Relaxed surfaces of CoAl6Sn2 (P-62m)

Miller indices refer to the conventional cell with roughly a = 7.0 Å, c = 3.8 Å. A slab's termination, or an adsorbate's site, needn't be the most stable one. Unless it was free, the lattice is the bulk crystal's, which may come from another functional.

A (10-10) slab (18 Al, 3 Co and 6 Sn atoms), relaxed in PBEsol:
27
Lattice="3.8187 0 0 0 7.0042 0 0 0 30.57" pbc="T T F"
Sn 1.909 3.503 6.962
Al 0 5.625 7.217
Al 1.909 0.736 7.727
Co 0 0.01 9.148
Al 0 2.448 9.104
Al 1.909 5.368 9.178
Al 1.909 0.802 10.441
Sn 1.909 3.489 11.235
Al 0 5.838 11.236
Sn 1.909 0.045 13.205
Al 0 2.328 13.223
Al 1.909 4.327 13.923
Al 1.909 1.967 15.285
Co 0 3.543 15.285
Al 0 5.954 15.285
Al 1.909 4.327 16.647
Al 0 2.328 17.347
Sn 1.909 0.045 17.365
Sn 1.909 3.489 19.335
Al 0 5.838 19.334
Al 1.909 0.802 20.129
Co 0 0.01 21.422
Al 1.909 5.368 21.392
Al 0 2.448 21.466
Al 1.909 0.736 22.843
Al 0 5.625 23.353
Sn 1.909 3.503 23.608

A (10-11) slab (24 Al, 4 Co and 8 Sn atoms), relaxed in PBEsol with the first 14 atoms held:
36
Lattice="7.0042 0 0 3.5021 7.1678 0 0 0 26.6984" pbc="T T F"
Al 9.724 7.038 11.094
Sn 7.004 6.474 11.449
Al 4.603 2.034 11.987
Co 7.004 2.034 11.987
Sn 3.502 4.763 12.526
Al 6.222 4.198 12.881
Al 1.2 0.275 13.095
Al 1.565 3.052 13.603
Al 8.205 5.828 14.111
Al 6.222 1.905 14.325
Sn 3.502 1.341 14.68
Al 4.603 4.069 15.219
Co 7.004 4.069 15.219
Sn 3.502 6.797 15.758
Al 7.519 1.77 7.395
Sn 6.906 4.377 7.899
Al 5.816 7.045 7.926
Al 4.876 0.448 8.12
Al 9.355 5.168 8.789
Co 0.058 0.017 8.857
Sn 3.476 2.696 9.23
Al 6.185 2.27 9.729
Al 4.838 5.295 9.805
Al 1.579 1.08 10.416
Al 8.161 3.818 10.861
Al 6.229 6.209 16.077
Al 1.17 2.295 16.386
Al 8.604 5.021 16.719
Al 6.246 3.868 17.562
Sn 3.551 3.57 18.041
Al 2.937 1.006 18.158
Co 7.055 6 18.285
Al 4.757 6.099 18.649
Al 9.071 7.027 18.586
Sn 7.356 1.791 19.179
Al 8.274 4.457 19.475

A (20-21) slab (30 Al, 5 Co and 10 Sn atoms), relaxed in PBEsol with the first 16 atoms held:
45
Lattice="7.0042 0 0 3.5021 9.7532 0 0 0 27.0362" pbc="T T F"
Al 6.222 5.328 11.269
Sn 3.502 0.238 11.539
Al 8.205 7.274 11.89
Al 8.569 4.485 12.331
Al 1.2 1.697 12.771
Sn 3.502 8.733 13.122
Al 6.222 3.643 13.392
Al 4.603 5.981 13.518
Co 7.004 5.981 13.518
Al 6.222 8.319 13.644
Sn 3.502 3.228 13.914
Al 4.703 0.511 14.265
Al 8.569 7.476 14.706
Al 8.205 4.688 15.146
Sn 7.004 1.97 15.497
Al 6.222 6.633 15.767
Al 1.211 1.827 7.373
Al 5.738 9.232 8.073
Sn 3.486 3.184 8.331
Al 4.697 0.314 8.483
Co 0.094 0.159 8.873
Al 6.193 2.512 8.911
Sn 6.959 6.868 9.022
Al 9.483 7.865 9.293
Al 8.08 4.322 9.456
Al 1.66 1.662 10.055
Al 4.811 8.412 10.463
Sn 3.505 5.658 10.641
Al 6.227 0.696 11.002
Al 4.563 2.95 11.148
Co 6.973 3.013 11.193
Co 6.986 8.939 15.848
Al 4.561 9.015 15.905
Al 2.741 1.495 16.03
Sn 3.543 6.267 16.34
Al 5.163 0.484 16.963
Al 2.754 3.928 17.503
Al 8.179 7.6 17.5
Al 5.467 3.107 17.879
Sn 7.25 5.072 17.925
Co 3.512 1.865 18.235
Al 6.224 9.413 18.168
Al 1.057 1.923 18.517
Sn 3.5 8.741 18.667
Al 5.354 1.059 19.558

A (10-11) slab (48 Al, 8 Co and 16 Sn atoms), relaxed in PBEsol with the first 28 atoms held:
72
Lattice="7.0042 0 0 0 14.3355 0 0 0 27.2066" pbc="T T F"
Al 6.222 4.198 11.265
Al 2.72 11.366 11.265
Al 1.2 0.275 11.479
Al 4.703 7.443 11.479
Al 1.565 3.052 11.987
Al 5.067 10.219 11.987
Al 1.2 5.828 12.496
Al 4.703 12.996 12.496
Al 6.222 1.905 12.709
Al 2.72 9.073 12.709
Sn 3.502 1.341 13.065
Sn 0 8.508 13.065
Co 0 4.069 13.603
Al 4.603 4.069 13.603
Al 1.101 11.237 13.603
Co 3.502 11.237 13.603
Sn 3.502 6.797 14.142
Sn 0 13.965 14.142
Al 6.222 6.233 14.497
Al 2.72 13.401 14.497
Al 1.2 2.309 14.711
Al 4.703 9.477 14.711
Al 1.565 5.086 15.219
Al 5.067 12.254 15.219
Al 4.703 0.695 15.727
Al 1.2 7.863 15.727
Al 6.222 3.939 15.941
Al 2.72 11.107 15.941
Sn 0.986 4.8 7.02
Sn 6.648 10.399 7.244
Al 3.325 1.719 7.799
Al 5.964 12.969 8.049
Al 5.997 3.037 8.178
Al 3.7 4.666 8.154
Al 0.741 0.739 8.518
Co 5.283 0.79 8.602
Al 3.788 7.204 8.924
Al 4.308 10.908 8.944
Al 1.691 10.048 9.058
Sn 3.219 13.496 9.232
Al 1.589 3.216 9.262
Sn 6.725 6.15 9.31
Al 6.009 8.917 9.587
Al 4.417 2.234 10.33
Co 3.517 9.138 10.326
Co 6.896 2.002 10.424
Al 1.525 7.796 10.622
Al 5.782 14.209 10.597
Sn 0.042 11.771 10.736
Sn 3.44 4.912 11.009
Sn 6.942 10.394 16.198
Sn 3.544 3.535 16.47
Al 2.28 1.097 16.61
Al 5.027 7.51 16.585
Co 3.393 13.303 16.782
Co 0.015 6.167 16.881
Al 0.915 13.071 16.876
Al 2.507 6.388 17.62
Sn 3.223 9.156 17.896
Al 5.091 12.089 17.944
Sn 6.721 1.809 17.974
Al 5.193 5.258 18.148
Al 0.806 4.398 18.262
Al 0.285 8.101 18.282
Co 1.781 0.18 18.605
Al 4.244 0.231 18.689
Al 2.495 12.269 19.029
Al 0.198 10.639 19.052
Al 2.461 2.337 19.157
Al 6.827 13.586 19.407
Sn 3.146 4.907 19.962
Sn 4.488 10.506 20.187

A (30-31) slab (36 Al, 6 Co and 12 Sn atoms), relaxed in PBEsol with the first 21 atoms held:
54
Lattice="7.0042 0 0 3.5021 12.9629 0 0 0 26.8895" pbc="T T F"
Sn 3.502 0.741 11.658
Al 1.565 5.062 11.658
Sn 3.502 9.383 11.658
Al 6.222 9.071 12.247
Al 8.205 11.097 12.501
Al 1.2 2.402 12.602
Al 4.603 6.75 12.551
Co 7.004 6.75 12.551
Al 6.222 4.428 12.855
Sn 3.502 4.116 13.445
Al 8.569 8.437 13.445
Sn 3.502 12.758 13.445
Al 6.222 12.446 14.034
Al 4.703 1.509 14.288
Al 4.603 10.124 14.338
Co 7.004 10.124 14.338
Al 8.205 5.777 14.389
Al 6.222 7.803 14.642
Sn 7.004 3.17 15.232
Sn 3.502 7.491 15.232
Al 8.569 11.812 15.232
Al 1.179 1.508 7.259
Sn 3.458 3.007 7.919
Al 5.72 12.31 8.403
Al 4.682 0.286 8.639
Al 6.205 2.549 8.641
Co 0.071 0.178 9.046
Al 1.276 4.419 9.02
Sn 6.947 10.146 9.76
Al 1.644 1.849 9.93
Sn 3.468 6.206 9.861
Al 9.45 11.224 9.85
Al 6.198 5.765 10.415
Al 4.518 3.433 10.741
Al 8.153 7.706 10.679
Co 6.955 3.439 10.785
Al 4.782 11.983 10.892
Al 6.205 1.134 11.037
Al 2.719 2.748 15.828
Co 3.458 0.441 16.131
Al 0.997 0.475 16.145
Al 8.173 9.18 16.194
Al 6.19 11.092 16.473
Al 2.736 5.41 16.816
Al 5.146 1.942 16.962
Sn 7.265 6.679 17.049
Sn 3.489 10.603 17.028
Al 5.44 4.729 17.329
Al 8.303 12.303 17.838
Co 3.494 3.535 17.944
Al 2.676 1.369 18.247
Al 1.039 3.696 18.232
Sn 6.952 0.8 18.943
Al 5.375 3.051 19.372

A (30-31) slab (54 Al, 9 Co and 18 Sn atoms), relaxed in PBEsol with the first 20 atoms held:
81
Lattice="7.0042 0 0 3.5021 12.9629 0 0 0 32.2503" pbc="T T F"
Al 4.603 10.124 14.338
Co 7.004 10.124 14.338
Al 8.205 5.777 14.389
Al 6.222 7.803 14.642
Sn 7.004 3.17 15.232
Sn 3.502 7.491 15.232
Al 8.569 11.812 15.232
Al 2.72 2.858 15.821
Al 1.101 0.536 16.125
Co 3.502 0.536 16.125
Al 4.703 4.884 16.075
Al 8.205 9.152 16.176
Al 6.222 11.178 16.429
Al 5.067 2.224 17.019
Sn 7.004 6.545 17.019
Sn 3.502 10.866 17.019
Al 2.72 6.233 17.608
Al 1.101 3.911 17.912
Co 3.502 3.911 17.912
Al 4.703 8.259 17.862
Al 1.262 1.534 7.312
Sn 3.519 3.057 7.964
Al 5.772 12.341 8.441
Al 4.724 0.344 8.692
Al 6.278 2.59 8.66
Co 0.122 0.23 9.102
Al 1.316 4.487 9.055
Sn 6.967 10.157 9.724
Sn 3.494 6.291 9.764
Al 9.495 11.26 9.873
Al 1.717 1.896 9.979
Al 6.231 5.805 10.398
Al 8.087 7.737 10.64
Al 4.567 3.516 10.735
Co 7.013 3.495 10.813
Al 4.843 12.011 10.941
Al 6.263 1.207 11.06
Sn 3.489 9.265 11.508
Sn 3.592 0.84 11.71
Al 1.659 5.185 11.682
Al 6.188 9.112 12.239
Al 8.154 11.062 12.427
Al 4.586 6.743 12.539
Al 1.208 2.47 12.644
Co 6.996 6.783 12.578
Al 6.229 4.506 12.836
Al 8.585 8.466 13.403
Sn 3.5 12.767 13.434
Sn 3.525 4.09 13.455
Al 6.224 12.448 14.024
Al 4.717 1.504 14.316
Al 8.248 12.567 17.95
Al 2.707 1.578 18.231
Sn 7.026 9.994 18.806
Sn 6.971 1.33 18.933
Al 5.093 5.568 18.855
Al 2.715 9.546 19.421
Al 4.659 11.585 19.637
Co 3.495 7.262 19.665
Al 8.087 7.305 19.663
Al 4.632 2.96 19.795
Al 2.707 4.939 20.017
Al 5.168 8.85 20.527
Sn 3.49 0.248 20.572
Sn 7.025 4.77 20.743
Al 9.7 12.785 21.219
Co 3.48 10.501 21.493
Al 4.591 6.313 21.601
Al 8.007 10.503 21.553
Al 2.711 8.207 21.834
Al 6.271 2.525 22.121
Al 5.161 12.005 22.313
Sn 3.771 3.804 22.449
Sn 7.026 7.634 22.425
Al 1.964 1.83 22.652
Al 4.861 9.372 23.138
Co 7.012 0.645 23.293
Al 4.554 0.808 23.565
Al 9.704 11.437 23.619
Sn 6.972 10.867 24.292
Al 1.924 0.18 24.705

A (11-22) slab (42 Al, 7 Co and 14 Sn atoms), relaxed in PBEsol with the first 23 atoms held:
63
Lattice="7.9776 0 0 0 12.1317 0 0 0 26.0622" pbc="T T F"
Al 6.504 4.711 11.267
Al 6.504 7.421 11.267
Co 1.828 0 11.642
Sn 5.817 2.022 11.642
Sn 5.817 10.11 11.642
Al 0.774 2.079 12.217
Al 0.861 6.066 12.169
Al 0.774 10.053 12.217
Al 4.443 6.066 12.391
Al 3.429 1.355 12.944
Al 3.429 10.777 12.944
Sn 2.742 4.044 13.318
Co 6.731 6.066 13.318
Sn 2.742 8.088 13.318
Al 5.764 0 13.846
Al 5.677 3.987 13.893
Al 5.677 8.145 13.893
Al 1.368 0 14.067
Al 0.354 4.711 14.62
Al 0.354 7.421 14.62
Co 3.656 0 14.995
Sn 7.645 2.022 14.995
Sn 7.645 10.11 14.995
Al 1.922 0 7.205
Sn 3.807 2.055 8.083
Sn 3.807 10.077 8.083
Al 5.628 0 8.34
Co 7.957 0 8.442
Al 7.194 2.195 8.478
Al 5.455 4.199 8.479
Al 5.455 7.933 8.479
Al 7.194 9.936 8.478
Al 7.295 6.066 8.84
Al 2.828 6.066 9.129
Al 1.598 1.38 9.628
Al 1.598 10.751 9.628
Co 5.006 6.066 9.925
Sn 1.019 4.105 9.982
Sn 1.019 8.027 9.982
Al 3.887 0 10.409
Al 3.809 3.939 10.583
Al 3.809 8.193 10.583
Al 7.491 0 10.725
Al 2.731 6.066 15.629
Al 6.186 6.066 15.617
Al 2.504 1.912 15.767
Al 2.504 10.219 15.767
Al 5.07 1.382 16.359
Al 5.07 10.749 16.359
Sn 4.504 4.074 16.648
Co 0.519 6.066 16.617
Sn 4.504 8.058 16.648
Al 0.751 0 17.047
Al 1.732 4.132 17.271
Al 1.732 8 17.271
Co 3.157 0 17.407
Al 7.056 4.604 17.752
Al 7.056 7.527 17.752
Al 2.179 1.827 18.444
Sn 7.125 1.893 18.422
Sn 7.125 10.239 18.422
Al 2.179 10.305 18.444
Al 5.012 0 18.788
